Relaxed structures: Pmmn TaNi3(001) on Fd-3m LiZn(111)

3 cells of TaNi3(001) on 4 of LiZn(111), with [100] along [10-1]; the film is strained by +2.3% and −1.6% in the plane and −0.1% along its normal. The learned potential PET-MAD placed the film on the substrate, for up to three pairs of terminations. DFT then relaxed up to 6 Å on each side of the interface, with the rest of the substrate held and the rest of the film rigid, and the same atoms of each slab alone.

The interface (32 Li, 54 Ni, 18 Ta and 32 Zn atoms), relaxed in r2SCAN+rVV10:
136
Lattice="4.2967 0 0 0 14.8841 0 0 0 40.32" pbc="T T F"
Li 0 0.005 7.069
Li 2.148 3.726 7.069
Li 0 7.447 7.069
Li 2.148 11.168 7.069
Zn 2.147 1.242 8.264
Zn 4.295 4.963 8.264
Zn 2.147 8.684 8.264
Zn 4.295 12.405 8.264
Zn 4.296 2.482 8.733
Zn 2.148 6.203 8.733
Zn 4.296 9.924 8.733
Zn 2.148 13.645 8.733
Li 0.002 0.002 9.738
Li 2.15 3.722 9.738
Li 0.002 7.444 9.738
Li 2.15 11.165 9.738
Li 2.15 1.242 10.748
Li 0.002 4.963 10.748
Li 2.15 8.684 10.748
Li 0.002 12.405 10.748
Zn 0 2.482 11.457
Zn 2.148 6.203 11.457
Zn 0 9.924 11.457
Zn 2.148 13.645 11.457
Zn 0 0 12.361
Zn 2.148 3.721 12.361
Zn 0 7.442 12.361
Zn 2.148 11.163 12.361
Li 2.148 1.24 13.238
Li 0 4.961 13.238
Li 2.148 8.682 13.238
Li 0 12.403 13.238
Li 0 2.481 14.115
Li 2.148 6.202 14.115
Li 0 9.923 14.115
Li 2.148 13.644 14.115
Zn 0 0 14.992
Zn 2.148 3.721 14.992
Zn 0 7.442 14.992
Zn 2.148 11.163 14.992
Zn 2.146 1.292 15.942
Zn 0.004 4.968 15.851
Zn 2.133 8.725 15.916
Zn 0.002 12.393 15.866
Li 2.144 6.213 16.715
Li 2.154 13.67 16.761
Li 4.295 2.511 16.979
Li 4.274 9.914 16.999
Li 2.157 3.751 17.398
Li 2.134 11.189 17.369
Li 4.27 7.45 17.512
Li 4.296 0.017 17.56
Zn 0.031 4.947 18.503
Zn 4.252 12.374 18.541
Zn 2.147 1.273 18.903
Zn 2.081 8.699 18.874
Zn 2.145 6.197 19.277
Zn 2.08 13.655 19.305
Li 2.263 3.803 19.625
Li 2.105 11.236 19.556
Zn 0.025 2.553 19.743
Zn 4.212 9.9 19.748
Li 4.226 7.449 19.905
Li 4.202 14.665 19.994
Ni 1.92 9.903 21.347
Ni 1.926 0.033 21.406
Ni 1.897 2.441 21.397
Ni 1.764 5.047 21.437
Ni 1.911 7.478 21.356
Ni 1.859 12.48 21.438
Ni 4.001 3.744 21.96
Ni 4.055 8.718 22.06
Ta 4.037 11.231 22.188
Ni 4.025 13.682 22.166
Ta 4.04 1.278 22.306
Ta 3.965 6.195 22.27
Ta 1.87 3.733 23.534
Ta 1.88 8.713 23.557
Ta 1.876 13.685 23.587
Ni 1.882 1.269 23.739
Ni 1.841 6.239 23.718
Ni 1.883 11.183 23.669
Ni 4.02 2.525 24.434
Ni 4.01 4.977 24.406
Ni 4.015 7.476 24.407
Ni 4.027 9.956 24.396
Ni 4.022 12.42 24.423
Ni 4.023 0.024 24.455
Ni 1.871 2.51 25.847
Ni 1.866 4.99 25.834
Ni 1.869 7.469 25.838
Ni 1.872 9.954 25.827
Ni 1.87 12.42 25.84
Ni 1.872 0.032 25.86
Ni 4.018 3.749 26.571
Ni 4.018 8.71 26.571
Ni 4.018 13.671 26.571
Ta 4.018 1.268 26.702
Ta 4.018 6.229 26.702
Ta 4.018 11.191 26.702
Ta 1.87 3.748 28.048
Ta 1.87 8.71 28.048
Ta 1.87 13.671 28.048
Ni 1.87 1.268 28.179
Ni 1.87 6.229 28.179
Ni 1.87 11.191 28.179
Ni 4.02 0.026 28.897
Ni 4.018 2.51 28.897
Ni 4.02 4.988 28.897
Ni 4.018 7.472 28.897
Ni 4.02 9.949 28.897
Ni 4.018 12.433 28.897
Ni 1.871 0.023 30.328
Ni 1.871 2.512 30.328
Ni 1.871 4.984 30.328
Ni 1.871 7.473 30.328
Ni 1.871 9.945 30.328
Ni 1.871 12.435 30.328
Ni 4.02 3.749 31.015
Ni 4.02 8.711 31.015
Ni 4.02 13.672 31.015
Ta 4.019 1.269 31.184
Ta 4.019 6.231 31.184
Ta 4.019 11.192 31.184
Ta 1.871 3.748 32.511
Ta 1.871 8.71 32.511
Ta 1.871 13.671 32.511
Ni 1.871 1.266 32.66
Ni 1.871 6.227 32.66
Ni 1.871 11.189 32.66
Ni 4.018 0.043 33.305
Ni 4.019 2.492 33.306
Ni 4.018 5.004 33.305
Ni 4.019 7.453 33.306
Ni 4.018 9.965 33.305
Ni 4.019 12.415 33.306

The strained slab of Pmmn TaNi3(001) alone (54 Ni and 18 Ta atoms), relaxed in r2SCAN+rVV10:
72
Lattice="4.2967 0 0 0 14.8841 0 0 0 25.6" pbc="T T F"
Ni 1.857 0.004 6.854
Ni 1.856 2.501 6.854
Ni 1.857 4.965 6.854
Ni 1.857 7.462 6.854
Ni 1.857 9.927 6.854
Ni 1.857 12.424 6.854
Ni 4.005 3.733 7.471
Ni 4.005 8.695 7.471
Ni 4.006 13.656 7.471
Ta 4.005 1.252 7.69
Ta 4.005 6.214 7.69
Ta 4.005 11.175 7.69
Ta 1.857 3.733 8.974
Ta 1.857 8.695 8.974
Ta 1.857 13.656 8.974
Ni 1.857 1.253 9.155
Ni 1.857 6.214 9.155
Ni 1.857 11.175 9.155
Ni 4.005 0.01 9.848
Ni 4.005 2.495 9.848
Ni 4.005 4.972 9.848
Ni 4.005 7.456 9.848
Ni 4.005 9.933 9.848
Ni 4.005 12.418 9.848
Ni 1.857 0.015 11.271
Ni 1.857 2.491 11.272
Ni 1.857 4.976 11.271
Ni 1.857 7.452 11.272
Ni 1.857 9.937 11.271
Ni 1.857 12.414 11.272
Ni 4.005 3.734 11.997
Ni 4.005 8.695 11.997
Ni 4.005 13.656 11.997
Ta 4.005 1.253 12.127
Ta 4.005 6.214 12.127
Ta 4.005 11.175 12.127
Ta 1.857 3.733 13.474
Ta 1.857 8.695 13.474
Ta 1.857 13.656 13.474
Ni 1.857 1.253 13.605
Ni 1.857 6.214 13.605
Ni 1.857 11.176 13.605
Ni 4.007 0.011 14.322
Ni 4.005 2.495 14.323
Ni 4.007 4.973 14.322
Ni 4.005 7.456 14.323
Ni 4.007 9.934 14.322
Ni 4.005 12.418 14.323
Ni 1.858 0.007 15.754
Ni 1.858 2.497 15.754
Ni 1.858 4.969 15.754
Ni 1.858 7.458 15.754
Ni 1.858 9.93 15.754
Ni 1.858 12.419 15.754
Ni 4.007 3.734 16.441
Ni 4.007 8.696 16.441
Ni 4.007 13.657 16.441
Ta 4.005 1.254 16.61
Ta 4.005 6.215 16.61
Ta 4.005 11.177 16.61
Ta 1.858 3.733 17.936
Ta 1.858 8.694 17.936
Ta 1.858 13.656 17.936
Ni 1.857 1.251 18.085
Ni 1.857 6.212 18.085
Ni 1.857 11.174 18.085
Ni 4.005 0.028 18.731
Ni 4.006 2.477 18.731
Ni 4.005 4.989 18.731
Ni 4.006 7.438 18.731
Ni 4.005 9.95 18.731
Ni 4.006 12.4 18.731
